Relaxed structures from a DFT study of C on O's site in Ta2O5 (C2/c)

They can include metastable forms and reference structures, such as a clean host or a free molecule. Learned potentials proposed many of the starting structures, and made any amorphous part.

A periodic cell (CO49Ta20, charge +1, net moment 1 μB), relaxed in HSE06:
70
Lattice="6.4114 -7.3006 0.0282 -7.7548 -2.4335 5.341 -5.068 -7.3006 -5.3974" pbc="T T T"
Ta -0.791 -13.415 -4.167
O -5.412 -6.81 -4.105
Ta -3.677 -10.995 -3.97
Ta -3.668 -6.128 -3.939
O -1.786 -14.952 -3.376
O -1.739 -10.061 -3.391
O -4.259 -9.51 -2.818
O 2.081 -11.985 -2.736
O -0.782 -12.431 -2.631
O -7.189 -9.998 -2.603
O -0.778 -7.55 -2.569
O -3.233 -11.825 -2.021
O 3.126 -9.403 -2.037
O -3.271 -6.997 -2.044
Ta -1.412 -10.849 -1.616
O 0.329 -10.136 -1.498
Ta -7.848 -8.486 -1.501
O -6.061 -12.689 -1.357
O -6.063 -7.82 -1.409
Ta -1.459 -6.116 -1.413
Ta -4.279 -13.345 -1.251
Ta -4.308 -8.526 -1.266
O 0.298 -5.392 -1.309
Ta 2.073 -10.918 -1.249
Ta 2.082 -6.078 -1.247
O -2.382 -14.201 -0.674
O -8.851 -11.809 -0.696
O -2.427 -9.476 -0.656
O 3.938 -6.984 -0.677
O -2.655 -4.645 -0.632
O -4.893 -14.8 -0.069
O -4.955 -9.986 -0.144
O 1.445 -7.569 -0.098
O 1.453 -2.686 -0.085
O -0.689 -11.989 -0.043
C -5.778 -4.924 0.004
O -7.859 -14.344 0.081
O -7.849 -9.422 0.091
O -1.423 -7.069 0.134
O -1.487 -2.251 0.052
O -3.77 -12.413 0.612
O -3.925 -7.606 0.599
O -10.35 -10.058 0.655
O 2.444 -5.218 0.689
O -3.988 -2.79 0.662
Ta -8.476 -10.906 1.179
Ta -2.153 -3.664 1.244
O -6.717 -11.641 1.265
Ta -2.111 -8.533 1.263
Ta -8.509 -6.213 1.253
O -0.371 -4.37 1.323
Ta -4.95 -10.954 1.421
O -0.341 -9.228 1.372
O -6.756 -6.867 1.426
Ta 1.424 -8.526 1.458
Ta -4.96 -6.118 1.459
O -3.134 -10.046 2.007
O -9.529 -7.614 2.02
O -3.166 -5.207 1.996
O -5.638 -9.482 2.531
O 0.799 -7.04 2.607
O -5.624 -4.625 2.619
O -8.495 -5.06 2.684
O -2.142 -7.539 2.798
O -4.661 -6.971 3.409
O -4.611 -2.08 3.368
Ta -2.775 -10.946 3.904
Ta -2.785 -6.059 3.946
O -1.018 -10.241 4.058
Ta -5.647 -3.622 4.12

A periodic cell (CO49Ta20), relaxed in HSE06:
70
Lattice="6.4114 -7.3006 0.0282 -7.7548 -2.4335 5.341 -5.068 -7.3006 -5.3974" pbc="T T T"
Ta -0.784 -13.393 -4.104
O -5.414 -6.786 -4.057
Ta -3.692 -10.952 -3.974
Ta -3.647 -6.092 -3.949
O -1.794 -14.922 -3.353
O -1.808 -10.077 -3.394
O 2.086 -11.858 -2.898
O -4.293 -9.477 -2.803
O -7.191 -9.978 -2.573
O -0.775 -7.619 -2.558
O -0.792 -12.435 -2.545
O -3.276 -6.98 -2.064
O -3.316 -11.829 -2.038
O 3.178 -9.385 -2.019
Ta -1.397 -6.19 -1.501
Ta -1.548 -10.953 -1.449
Ta 1.98 -10.826 -1.369
Ta -7.876 -8.484 -1.437
O -6.092 -7.819 -1.379
O 0.325 -5.375 -1.379
O -6.069 -12.686 -1.312
O 0.226 -10.226 -1.321
Ta -4.312 -8.472 -1.253
Ta -4.309 -13.388 -1.248
Ta 2.125 -6.049 -1.25
O -2.459 -14.249 -0.676
O -8.856 -11.838 -0.699
O -2.481 -9.393 -0.693
O 3.954 -6.969 -0.65
O -2.773 -4.774 -0.572
O -4.94 -14.896 -0.168
O -4.981 -10.005 -0.166
C -4.143 -5.15 -0.214
O 1.435 -7.533 -0.132
O 1.449 -2.688 -0.13
O -7.876 -14.338 0.132
O -1.509 -11.866 0.127
O -7.868 -9.467 0.11
O -1.443 -7.065 0.106
O -1.472 -2.256 0.058
O -10.356 -10.072 0.637
O -3.94 -2.67 0.646
O -3.95 -12.505 0.669
O -3.923 -7.754 0.713
O 2.435 -5.193 0.689
Ta -8.537 -11.019 1.172
O -6.696 -6.651 1.171
Ta -8.498 -6.087 1.23
O -0.324 -9.219 1.341
Ta -2.115 -8.544 1.254
O -0.398 -4.31 1.3
Ta -2.205 -3.628 1.293
O -6.744 -11.644 1.356
Ta -4.954 -10.946 1.395
Ta 1.428 -8.494 1.434
Ta -4.862 -6.073 1.383
O -3.115 -10.101 1.993
O -9.534 -7.625 2.006
O -3.03 -5.215 2.113
O -5.614 -9.465 2.546
O -5.577 -4.574 2.516
O 0.775 -7.011 2.569
O -2.089 -7.595 2.831
O -8.491 -5.131 2.782
O -4.589 -6.965 3.328
O -4.619 -2.076 3.357
Ta -2.783 -10.938 3.927
Ta -2.759 -6.108 3.944
O -1.002 -10.253 4.026
Ta -5.64 -3.631 4.074

A periodic cell (CO49Ta20, charge -1, net moment 1 μB), relaxed in HSE06:
70
Lattice="6.4114 -7.3006 0.0282 -7.7548 -2.4335 5.341 -5.068 -7.3006 -5.3974" pbc="T T T"
Ta -0.77 -13.4 -4.123
O -5.402 -6.784 -4.051
Ta -3.634 -6.072 -3.959
Ta -3.649 -10.965 -3.946
O -1.786 -14.937 -3.373
O -1.789 -10.072 -3.38
O 2.153 -11.837 -2.927
O -4.273 -9.477 -2.799
O -0.79 -12.425 -2.574
O -7.224 -10.008 -2.625
O -0.783 -7.553 -2.573
O -3.286 -11.829 -2.019
O 3.194 -9.332 -2.037
O -3.281 -6.953 -2.041
Ta -7.866 -8.521 -1.476
O -6.069 -12.697 -1.356
Ta -1.463 -10.944 -1.439
O 0.302 -10.214 -1.366
O -6.091 -7.863 -1.404
Ta -1.441 -6.062 -1.444
Ta -4.301 -13.384 -1.273
Ta 2.055 -10.931 -1.301
Ta -4.298 -8.476 -1.256
O 0.337 -5.381 -1.337
Ta 2.116 -6.072 -1.233
O -2.453 -14.266 -0.701
O -8.856 -11.833 -0.709
O -2.444 -9.394 -0.7
O -2.474 -4.534 -0.718
O 3.962 -6.968 -0.642
C -4.959 -5.218 -0.264
O -4.938 -14.9 -0.191
O -4.941 -9.984 -0.143
O 1.45 -7.564 -0.124
O 1.454 -2.694 -0.097
O -7.844 -14.336 0.116
O -1.448 -11.908 0.113
O -7.869 -9.479 0.081
O -1.449 -7.033 0.106
O -1.44 -2.188 0.108
O -3.955 -12.504 0.646
O -10.356 -10.078 0.637
O -3.94 -2.728 0.63
O -3.916 -7.695 0.683
O 2.447 -5.209 0.717
Ta -8.538 -10.967 1.22
Ta -8.522 -6.107 1.215
Ta -2.164 -3.692 1.225
O -6.74 -11.619 1.323
O -0.32 -9.221 1.332
Ta -2.104 -8.532 1.251
O -6.787 -6.822 1.323
O -0.359 -4.334 1.337
Ta -4.955 -10.957 1.417
Ta 1.447 -8.533 1.431
Ta -4.988 -6.149 1.411
O -3.101 -10.062 1.977
O -9.533 -7.645 1.955
O -3.115 -5.224 2.017
O -5.612 -9.445 2.536
O 0.79 -7.027 2.552
O -5.631 -4.649 2.579
O -2.099 -7.561 2.805
O -8.515 -5.129 2.763
O -4.632 -2.1 3.337
O -4.584 -6.998 3.453
Ta -2.795 -10.957 3.933
Ta -2.791 -6.081 3.944
O -1.001 -10.257 4.015
Ta -5.65 -3.643 4.093

A periodic cell (CO49Ta20, charge -2), relaxed in HSE06:
70
Lattice="6.4114 -7.3006 0.0282 -7.7548 -2.4335 5.341 -5.068 -7.3006 -5.3974" pbc="T T T"
Ta -0.768 -13.406 -4.134
O -5.4 -6.769 -4.044
Ta -3.619 -10.957 -3.924
Ta -3.635 -6.028 -3.931
O -1.773 -14.946 -3.379
O -1.778 -10.069 -3.367
O 2.188 -11.843 -2.88
O -4.262 -9.474 -2.793
O -0.806 -12.416 -2.591
O -7.214 -10.016 -2.603
O -0.757 -7.549 -2.575
O 3.195 -9.308 -2.061
O -3.29 -11.829 -2.021
O -3.254 -6.967 -2.036
Ta -7.873 -8.517 -1.471
O -6.075 -12.703 -1.378
Ta -1.39 -10.924 -1.428
O 0.312 -10.145 -1.365
O -6.091 -7.88 -1.417
Ta -1.436 -6.061 -1.441
Ta -4.299 -13.358 -1.265
O 0.342 -5.383 -1.323
Ta -4.295 -8.484 -1.232
Ta 2.125 -6.056 -1.249
Ta 2.011 -11.097 -1.125
O -2.439 -14.258 -0.696
O -8.853 -11.828 -0.717
O -2.427 -9.391 -0.703
O -2.416 -4.521 -0.694
O 3.964 -6.956 -0.647
C -5.166 -5.332 -0.377
O -4.931 -14.887 -0.181
O -4.922 -9.98 -0.122
O 1.47 -7.554 -0.109
O 1.467 -2.69 -0.09
O -7.838 -14.331 0.109
O -1.489 -11.89 0.13
O -7.861 -9.463 0.089
O -1.433 -7.033 0.108
O -1.457 -2.166 0.126
O -3.975 -12.513 0.643
O -10.351 -10.07 0.638
O -3.905 -7.683 0.67
O 2.457 -5.203 0.718
O -3.958 -2.769 0.662
Ta -8.554 -10.95 1.216
Ta -2.115 -8.53 1.247
Ta -8.479 -6.114 1.216
Ta -2.115 -3.671 1.235
O -6.757 -11.621 1.284
O -0.32 -9.211 1.339
Ta -4.949 -6.053 1.33
Ta -4.974 -10.994 1.441
Ta 1.444 -8.525 1.437
O -6.77 -6.815 1.368
O -0.331 -4.335 1.354
O -3.097 -10.056 1.975
O -9.509 -7.649 1.958
O -3.107 -5.21 1.983
O -5.623 -9.446 2.533
O 0.805 -7.034 2.567
O -5.612 -4.598 2.559
O -2.107 -7.552 2.797
O -8.506 -5.136 2.774
O -4.629 -2.09 3.349
O -4.588 -6.989 3.462
Ta -2.836 -10.978 3.906
Ta -2.812 -6.08 3.939
O -1.019 -10.266 4.008
Ta -5.673 -3.631 4.098

A periodic cell (CO49Ta20, charge +6), relaxed in DD-RSH-CAM:
70
Lattice="6.4114 -7.3006 0.0282 -7.7548 -2.4335 5.341 -5.068 -7.3006 -5.3974" pbc="T T T"
Ta -0.785 -13.384 -4.111
Ta -3.78 -11.04 -4.14
O -5.42 -6.763 -3.998
Ta -3.745 -5.998 -3.737
O -1.669 -10.038 -3.396
O -1.77 -14.947 -3.296
O -4.182 -9.554 -2.903
O 2.04 -11.863 -2.649
O -0.805 -12.421 -2.541
O -7.151 -9.996 -2.524
O -0.716 -7.611 -2.521
O -3.339 -11.838 -2.08
O 3.235 -9.367 -2.008
O -3.269 -6.988 -2.011
Ta -1.762 -10.903 -1.771
Ta -4.264 -8.584 -1.358
Ta -7.779 -8.441 -1.444
O -6.01 -7.835 -1.36
Ta -1.348 -6.189 -1.428
O -6.061 -12.722 -1.304
O 0.374 -5.456 -1.278
Ta 2.453 -10.809 -1.182
Ta 2.115 -6.229 -1.159
Ta -4.314 -13.453 -1.138
O 0.317 -10.654 -0.936
O -2.416 -9.445 -0.653
O -2.375 -14.235 -0.613
O -8.846 -11.786 -0.622
O 3.99 -6.99 -0.612
O -2.546 -4.597 -0.629
O -4.904 -10.03 -0.206
O 1.473 -2.717 -0.237
C 0.117 -11.632 -0.137
O 1.468 -7.673 -0.097
O -4.908 -14.842 0
O -7.889 -14.34 0.112
O -1.085 -11.888 0.111
O -7.83 -9.439 0.137
O -1.475 -2.229 0.12
O -1.447 -7.089 0.154
O -5.265 -4.936 0.216
O -3.734 -12.438 0.637
O -3.953 -7.715 0.6
O 2.43 -5.233 0.696
O -3.936 -2.773 0.692
O -10.379 -9.998 0.757
Ta -8.251 -10.938 1.209
Ta -1.989 -8.565 1.269
Ta -8.528 -6.192 1.331
O -0.431 -4.405 1.269
Ta -2.178 -3.626 1.344
O -6.574 -11.655 1.421
Ta -4.794 -10.864 1.394
O -0.27 -9.264 1.444
O -6.678 -6.709 1.428
Ta 1.472 -8.495 1.569
Ta -4.833 -6.457 1.586
O -3.048 -10.066 2.038
O -9.524 -7.605 2.108
O -3.379 -5.146 2.078
O -5.53 -9.436 2.518
O 0.805 -7.067 2.667
O -2.209 -7.492 2.756
O -8.468 -5.074 2.767
O -4.694 -6.946 3.401
O -4.586 -2.17 3.368
Ta -2.648 -10.921 3.993
Ta -2.751 -6.069 3.98
O -7.294 -2.962 4.042
Ta -5.529 -3.426 4.511

A periodic cell (CO49Ta20, charge +5, net moment 1 μB), relaxed in DD-RSH-CAM:
70
Lattice="6.4114 -7.3006 0.0282 -7.7548 -2.4335 5.341 -5.068 -7.3006 -5.3974" pbc="T T T"
Ta -0.793 -13.427 -4.156
O -5.43 -6.81 -4.067
Ta -3.684 -11.017 -3.982
Ta -3.775 -5.974 -3.807
O -1.67 -10.053 -3.371
O -1.827 -14.946 -3.32
O -4.203 -9.52 -2.887
O 2.063 -11.894 -2.656
O -0.75 -12.476 -2.573
O -7.14 -9.931 -2.572
O -0.784 -7.54 -2.515
O -3.226 -11.849 -2.035
O 3.143 -9.359 -2.006
O -3.301 -6.984 -2.018
Ta -1.382 -10.884 -1.701
Ta -7.849 -8.482 -1.469
O -6.08 -7.81 -1.364
Ta -1.489 -6.103 -1.369
Ta -4.272 -13.372 -1.257
O -6.063 -12.748 -1.34
O 0.361 -10.294 -1.299
Ta -4.352 -8.539 -1.347
O 0.282 -5.421 -1.317
Ta 2.202 -10.755 -1.181
Ta 2.023 -6.121 -1.142
O 3.954 -6.981 -0.658
O -2.412 -14.236 -0.622
O -8.858 -11.776 -0.629
O -2.352 -9.529 -0.624
O -2.598 -4.582 -0.595
O -4.936 -10.042 -0.216
O 1.42 -7.615 -0.087
O 1.503 -2.704 -0.127
O -4.892 -14.777 -0.007
O -7.856 -14.369 0.108
O -1.011 -12.086 0.102
O -7.873 -9.419 0.139
O -5.184 -5.136 0.145
O -1.466 -2.167 0.089
O -1.424 -7.074 0.168
C -6.372 -5.391 0.433
O -3.876 -7.827 0.471
O -3.816 -12.422 0.687
O -10.4 -10.001 0.736
O 2.444 -5.251 0.701
O -3.967 -2.755 0.677
Ta -2.036 -8.644 1.126
Ta -8.348 -10.886 1.269
O -6.556 -6.345 1.263
Ta -8.767 -6.134 1.303
O -0.353 -4.366 1.315
Ta -2.086 -3.565 1.267
O -6.648 -11.608 1.397
Ta -4.919 -10.788 1.435
O -0.316 -9.266 1.448
Ta 1.448 -8.522 1.518
Ta -4.339 -6.487 1.744
O -3.083 -10.077 2.034
O -9.572 -7.62 2.085
O -3.234 -4.964 2.093
O -5.563 -9.327 2.494
O -2.595 -7.381 2.556
O 0.754 -7.082 2.637
O -8.511 -5.102 2.767
O -4.616 -2.186 3.364
O -4.87 -6.856 3.536
Ta -2.713 -10.887 3.938
Ta -2.783 -6.011 4.027
O -7.33 -2.982 3.997
Ta -5.582 -3.464 4.504

A periodic cell (CO49Ta20, charge +4), relaxed in DD-RSH-CAM:
70
Lattice="6.4114 -7.3006 0.0282 -7.7548 -2.4335 5.341 -5.068 -7.3006 -5.3974" pbc="T T T"
Ta -0.742 -13.419 -4.147
O -5.38 -6.776 -4.091
Ta -3.51 -10.977 -4.003
Ta -3.642 -6.038 -3.973
O -1.817 -14.956 -3.374
O -1.744 -10.086 -3.427
O -4.26 -9.487 -2.961
O 2.086 -11.905 -2.814
O -7.262 -10.021 -2.693
O -0.794 -12.451 -2.606
O -0.791 -7.582 -2.606
O -3.252 -11.819 -2.055
O 3.12 -9.356 -2.097
O -3.285 -6.977 -2.097
Ta -1.404 -10.971 -1.463
Ta -7.811 -8.508 -1.5
Ta -1.456 -6.146 -1.51
Ta 2.253 -10.821 -1.397
Ta -4.258 -8.556 -1.414
O -6.043 -7.875 -1.437
O -6.053 -12.681 -1.335
O 0.406 -10.414 -1.308
O 0.318 -5.49 -1.323
Ta -4.256 -13.275 -1.182
Ta 2.057 -6.228 -1.155
O -2.442 -14.271 -0.703
O -8.865 -11.829 -0.742
O -2.438 -9.408 -0.724
O 3.976 -7.004 -0.679
O -2.682 -4.617 -0.637
O -4.929 -10.005 -0.251
O -4.927 -14.834 -0.16
O 1.513 -2.745 -0.199
O 1.516 -7.738 -0.123
O -7.868 -9.51 0.041
O -1.746 -2.291 0.031
O -7.879 -14.366 0.073
O -1.443 -11.91 0.099
O -1.495 -7.05 0.084
O -3.982 -7.665 0.543
O -3.919 -12.469 0.637
O -10.372 -10.048 0.595
O 2.461 -5.27 0.646
O -4.449 -3.188 0.785
Ta -8.408 -10.999 1.187
Ta -2.074 -8.552 1.19
Ta -8.509 -6.086 1.194
C -5.008 -4.268 1.233
Ta -1.993 -3.788 1.245
O -6.675 -11.634 1.337
Ta -4.92 -10.835 1.347
O -6.678 -6.694 1.255
O -0.261 -4.365 1.322
O -0.352 -9.184 1.418
Ta -4.873 -6.422 1.58
Ta 1.351 -8.338 1.654
O -3.111 -10.087 2
O -9.547 -7.604 1.98
O -3.132 -5.263 2.02
O -5.594 -4.317 2.343
O -5.583 -9.407 2.493
O 0.695 -6.901 2.543
O -2.231 -7.553 2.739
O -8.542 -5.127 2.751
O -4.657 -2.051 3.338
O -4.71 -6.942 3.383
Ta -2.756 -10.942 3.911
Ta -2.72 -6.09 3.941
O -7.394 -3.037 4.067
Ta -5.593 -3.557 4.304

A periodic cell (CO49Ta20, charge +3, net moment 1 μB), relaxed in DD-RSH-CAM:
70
Lattice="6.4114 -7.3006 0.0282 -7.7548 -2.4335 5.341 -5.068 -7.3006 -5.3974" pbc="T T T"
Ta -0.741 -13.417 -4.146
O -5.38 -6.777 -4.083
Ta -3.537 -10.973 -4.001
Ta -3.622 -6.074 -3.982
O -1.809 -14.961 -3.383
O -1.759 -10.081 -3.415
O -4.264 -9.482 -2.939
O 2.097 -11.95 -2.77
O -7.236 -10.006 -2.668
O -0.799 -12.453 -2.599
O -0.796 -7.574 -2.608
O -3.263 -11.825 -2.059
O 3.101 -9.382 -2.091
O -3.271 -6.99 -2.094
Ta -1.41 -10.966 -1.463
Ta -7.814 -8.51 -1.492
Ta -1.453 -6.131 -1.492
Ta 2.233 -10.836 -1.369
Ta -4.263 -8.543 -1.39
O -6.046 -7.858 -1.421
O -6.044 -12.693 -1.335
O 0.393 -10.389 -1.33
O 0.322 -5.478 -1.324
Ta -4.252 -13.298 -1.199
Ta 2.078 -6.188 -1.18
O -2.442 -14.271 -0.7
O -8.852 -11.84 -0.734
O -2.447 -9.409 -0.715
O 3.972 -6.989 -0.68
O -2.654 -4.632 -0.643
O -4.935 -9.99 -0.228
O 1.51 -2.751 -0.203
O -4.929 -14.837 -0.149
O 1.521 -7.706 -0.124
O -7.863 -9.496 0.049
O -1.751 -2.276 0.035
O -7.871 -14.368 0.081
O -1.472 -11.912 0.093
O -1.474 -7.063 0.085
O -3.968 -7.61 0.546
O -3.935 -12.475 0.637
O -10.363 -10.064 0.567
O 2.46 -5.255 0.657
O -4.332 -3.177 0.789
C -5.111 -4.264 1.104
Ta -8.454 -10.985 1.183
Ta -2.083 -8.551 1.202
Ta -8.496 -6.091 1.202
O -6.702 -11.622 1.316
Ta -4.94 -10.868 1.347
O -6.689 -6.697 1.289
O -0.28 -4.348 1.316
Ta -2.029 -3.767 1.259
O -0.349 -9.192 1.396
Ta 1.373 -8.38 1.611
Ta -4.87 -6.33 1.567
O -3.12 -10.087 2.002
O -9.547 -7.613 1.975
O -3.076 -5.263 2.048
O -5.578 -4.33 2.345
O -5.586 -9.43 2.508
O 0.72 -6.947 2.552
O -2.208 -7.572 2.756
O -8.551 -5.126 2.757
O -4.644 -2.062 3.34
O -4.691 -6.93 3.378
Ta -2.761 -10.939 3.91
Ta -2.721 -6.09 3.94
O -7.412 -3.039 4.075
Ta -5.596 -3.603 4.208

A periodic cell (CO49Ta20, charge +2), relaxed in DD-RSH-CAM:
70
Lattice="6.4114 -7.3006 0.0282 -7.7548 -2.4335 5.341 -5.068 -7.3006 -5.3974" pbc="T T T"
Ta -0.795 -13.39 -4.169
O -5.421 -6.78 -4.108
Ta -3.716 -11.013 -3.98
Ta -3.673 -6.141 -3.952
O -1.79 -14.939 -3.369
O -1.738 -10.028 -3.409
O -4.254 -9.522 -2.823
O 2.086 -12.003 -2.713
O -0.794 -12.415 -2.623
O -7.222 -9.992 -2.633
O -0.799 -7.53 -2.594
O 3.132 -9.385 -2.054
O -3.277 -7.008 -2.052
O -3.236 -11.819 -2.046
Ta -1.411 -10.79 -1.702
O 0.328 -10.138 -1.528
Ta -7.831 -8.479 -1.532
O -6.05 -7.837 -1.421
Ta -1.48 -6.123 -1.414
O -6.034 -12.705 -1.338
Ta 2.098 -10.886 -1.287
Ta -4.297 -8.541 -1.286
O 0.291 -5.444 -1.296
Ta -4.236 -13.347 -1.245
Ta 2.06 -6.141 -1.19
O -2.366 -14.19 -0.673
O -8.837 -11.808 -0.7
O -2.414 -9.473 -0.652
O 3.941 -6.992 -0.651
O -2.648 -4.633 -0.643
O -4.923 -9.972 -0.142
O 1.447 -7.606 -0.084
O 1.473 -2.695 -0.081
O -4.874 -14.785 -0.048
O -0.592 -11.994 -0.019
C -5.759 -4.854 0.029
O -1.523 -2.26 0.041
O -7.876 -14.344 0.068
O -7.853 -9.404 0.067
O -1.472 -7.081 0.124
O -3.748 -12.408 0.61
O -10.353 -10.046 0.63
O -3.977 -7.589 0.605
O 2.43 -5.227 0.691
O -4.02 -2.817 0.654
Ta -8.46 -10.862 1.149
Ta -2.2 -3.683 1.229
O -6.704 -11.583 1.265
Ta -2.097 -8.537 1.265
Ta -8.552 -6.214 1.266
O -0.4 -4.353 1.305
Ta -4.932 -10.919 1.425
O -0.342 -9.206 1.399
O -6.757 -6.864 1.404
Ta 1.431 -8.541 1.501
Ta -4.979 -6.269 1.607
O -3.122 -10.037 2.014
O -9.539 -7.607 2.036
O -3.184 -5.228 2.01
O -5.608 -9.463 2.542
O 0.816 -7.046 2.622
O -5.613 -4.641 2.601
O -8.507 -5.066 2.681
O -2.177 -7.526 2.786
O -4.696 -6.975 3.438
O -4.612 -2.096 3.351
Ta -2.767 -10.943 3.919
Ta -2.735 -6.04 3.951
O -1.004 -10.285 4.065
Ta -5.631 -3.654 4.118

A periodic cell (CO49Ta20, charge +1, net moment 1 μB), relaxed in DD-RSH-CAM:
70
Lattice="6.4114 -7.3006 0.0282 -7.7548 -2.4335 5.341 -5.068 -7.3006 -5.3974" pbc="T T T"
Ta -0.794 -13.409 -4.174
O -5.411 -6.776 -4.104
Ta -3.674 -10.995 -3.957
Ta -3.666 -6.125 -3.937
O -1.784 -14.942 -3.366
O -1.734 -10.055 -3.374
O -4.243 -9.52 -2.799
O -0.787 -12.416 -2.653
O 2.1 -11.979 -2.731
O -7.212 -9.993 -2.628
O -0.794 -7.538 -2.587
O -3.275 -6.996 -2.051
O -3.228 -11.833 -2.021
O 3.13 -9.404 -2.048
Ta -1.408 -10.854 -1.613
O 0.331 -10.143 -1.513
Ta -7.854 -8.494 -1.507
O -6.059 -12.721 -1.355
O -6.065 -7.858 -1.413
Ta -1.465 -6.117 -1.423
Ta 2.076 -10.909 -1.256
Ta -4.305 -8.526 -1.263
O 0.297 -5.427 -1.307
Ta -4.272 -13.349 -1.24
Ta 2.085 -6.085 -1.236
O -2.382 -14.215 -0.665
O -8.847 -11.82 -0.687
O -2.42 -9.48 -0.653
O 3.941 -6.992 -0.668
O -2.655 -4.639 -0.635
O -4.88 -14.793 -0.054
O -0.701 -12.004 -0.05
O -4.933 -9.973 -0.129
O 1.461 -7.563 -0.078
O 1.47 -2.679 -0.058
C -5.779 -4.929 -0.001
O -1.505 -2.259 0.034
O -7.874 -14.354 0.059
O -7.864 -9.436 0.074
O -1.445 -7.076 0.112
O -3.774 -12.412 0.608
O -10.35 -10.048 0.649
O -3.932 -7.602 0.594
O 2.443 -5.214 0.686
O -3.993 -2.783 0.651
Ta -8.48 -10.906 1.175
Ta -8.511 -6.211 1.248
Ta -2.164 -3.664 1.229
O -6.712 -11.601 1.268
Ta -2.114 -8.526 1.255
O -0.374 -4.338 1.322
Ta -4.941 -10.943 1.427
O -0.341 -9.192 1.376
O -6.762 -6.856 1.439
Ta 1.429 -8.522 1.47
Ta -4.965 -6.124 1.469
O -3.129 -10.039 2.013
O -9.524 -7.604 2.025
O -3.177 -5.202 1.995
O -5.62 -9.486 2.55
O 0.818 -7.046 2.628
O -5.617 -4.642 2.644
O -8.512 -5.057 2.673
O -2.161 -7.528 2.776
O -4.665 -6.982 3.405
O -4.611 -2.094 3.359
Ta -2.775 -10.947 3.9
Ta -2.786 -6.063 3.938
O -1.014 -10.275 4.06
Ta -5.64 -3.631 4.132

A periodic cell (CO49Ta20), relaxed in DD-RSH-CAM:
70
Lattice="6.4114 -7.3006 0.0282 -7.7548 -2.4335 5.341 -5.068 -7.3006 -5.3974" pbc="T T T"
Ta -0.788 -13.389 -4.111
O -5.412 -6.754 -4.051
Ta -3.691 -10.949 -3.971
Ta -3.641 -6.085 -3.942
O -1.809 -10.068 -3.39
O -1.792 -14.914 -3.346
O 2.103 -11.862 -2.879
O -4.28 -9.488 -2.787
O -0.808 -12.425 -2.565
O -7.209 -9.967 -2.594
O -0.785 -7.617 -2.576
O -3.277 -6.988 -2.068
O -3.316 -11.836 -2.044
O 3.176 -9.381 -2.029
Ta -1.557 -10.956 -1.459
Ta -1.393 -6.2 -1.515
Ta 1.987 -10.819 -1.369
Ta -7.883 -8.488 -1.445
O -6.091 -7.853 -1.372
O 0.329 -5.411 -1.379
O -6.068 -12.722 -1.312
O 0.227 -10.26 -1.326
Ta -4.304 -13.39 -1.237
Ta -4.309 -8.483 -1.25
Ta 2.131 -6.056 -1.241
O -2.456 -14.258 -0.668
O -8.857 -11.847 -0.693
O -2.48 -9.401 -0.689
O 3.955 -6.976 -0.644
O -2.773 -4.775 -0.565
C -4.127 -5.144 -0.198
O -4.924 -14.886 -0.147
O -4.965 -9.998 -0.149
O 1.45 -7.522 -0.112
O 1.46 -2.679 -0.112
O -1.492 -2.267 0.036
O -7.888 -14.35 0.115
O -1.523 -11.877 0.105
O -7.883 -9.478 0.088
O -1.458 -7.075 0.085
O -10.356 -10.065 0.634
O -3.947 -2.659 0.645
O -3.952 -12.496 0.663
O -3.918 -7.745 0.7
O 2.434 -5.185 0.683
Ta -8.541 -11.018 1.157
Ta -2.119 -8.541 1.247
O -6.696 -6.619 1.18
Ta -8.5 -6.082 1.222
O -6.747 -11.614 1.347
O -0.323 -9.185 1.339
O -0.402 -4.277 1.303
Ta -2.214 -3.621 1.286
Ta -4.952 -10.944 1.401
Ta 1.434 -8.485 1.443
Ta -4.859 -6.072 1.398
O -3.117 -10.091 1.998
O -9.53 -7.62 2.015
O -3.028 -5.207 2.124
O -5.563 -4.581 2.54
O -5.599 -9.474 2.563
O 0.789 -7.02 2.592
O -2.104 -7.585 2.811
O -8.508 -5.12 2.762
O -4.585 -6.975 3.328
O -4.621 -2.083 3.351
Ta -2.788 -10.944 3.921
Ta -2.763 -6.114 3.94
O -1.005 -10.284 4.026
Ta -5.638 -3.632 4.085

A periodic cell (CO49Ta20, charge -1, net moment 1 μB), relaxed in DD-RSH-CAM:
70
Lattice="6.4114 -7.3006 0.0282 -7.7548 -2.4335 5.341 -5.068 -7.3006 -5.3974" pbc="T T T"
Ta -0.776 -13.394 -4.129
O -5.402 -6.75 -4.05
Ta -3.627 -6.068 -3.951
Ta -3.645 -10.958 -3.939
O -1.784 -14.928 -3.366
O -1.787 -10.063 -3.374
O 2.169 -11.844 -2.913
O -4.259 -9.486 -2.782
O -0.805 -12.415 -2.591
O -7.24 -9.999 -2.644
O -0.797 -7.545 -2.592
O -3.289 -11.838 -2.028
O 3.198 -9.331 -2.048
O -3.284 -6.961 -2.048
Ta -7.87 -8.526 -1.484
Ta -1.448 -6.068 -1.452
O -6.07 -12.733 -1.356
Ta -1.472 -10.948 -1.448
O 0.3 -10.247 -1.368
O -6.09 -7.896 -1.402
Ta -4.296 -13.39 -1.265
Ta 2.065 -10.925 -1.302
O 0.336 -5.416 -1.336
Ta -4.292 -8.482 -1.249
Ta 2.122 -6.077 -1.224
O -2.452 -14.276 -0.695
O -8.853 -11.843 -0.701
O -2.443 -9.402 -0.694
O -2.471 -4.542 -0.712
O 3.964 -6.976 -0.633
C -4.948 -5.214 -0.251
O -4.923 -14.891 -0.172
O -4.927 -9.976 -0.127
O 1.465 -7.555 -0.104
O 1.468 -2.685 -0.078
O -7.858 -14.345 0.099
O -1.465 -11.917 0.093
O -7.884 -9.488 0.062
O -1.463 -7.043 0.087
O -1.455 -2.196 0.088
O -3.958 -12.495 0.638
O -10.357 -10.07 0.63
O -3.943 -2.719 0.623
O -3.916 -7.692 0.677
O 2.445 -5.201 0.712
Ta -8.543 -10.962 1.212
Ta -2.111 -8.527 1.243
Ta -8.529 -6.101 1.207
Ta -2.171 -3.685 1.217
O -6.739 -11.586 1.323
O -0.32 -9.187 1.332
O -6.791 -6.791 1.327
O -0.36 -4.301 1.337
Ta -4.949 -10.949 1.422
Ta 1.454 -8.529 1.439
Ta -4.984 -6.154 1.428
O -3.099 -10.052 1.983
O -9.53 -7.637 1.962
O -3.112 -5.216 2.024
O -5.598 -9.453 2.555
O 0.805 -7.037 2.572
O -5.617 -4.659 2.6
O -8.529 -5.119 2.744
O -2.114 -7.553 2.786
O -4.633 -2.109 3.331
O -4.584 -7.01 3.453
Ta -2.798 -10.96 3.924
Ta -2.798 -6.088 3.936
O -0.999 -10.29 4.016
Ta -5.643 -3.65 4.101
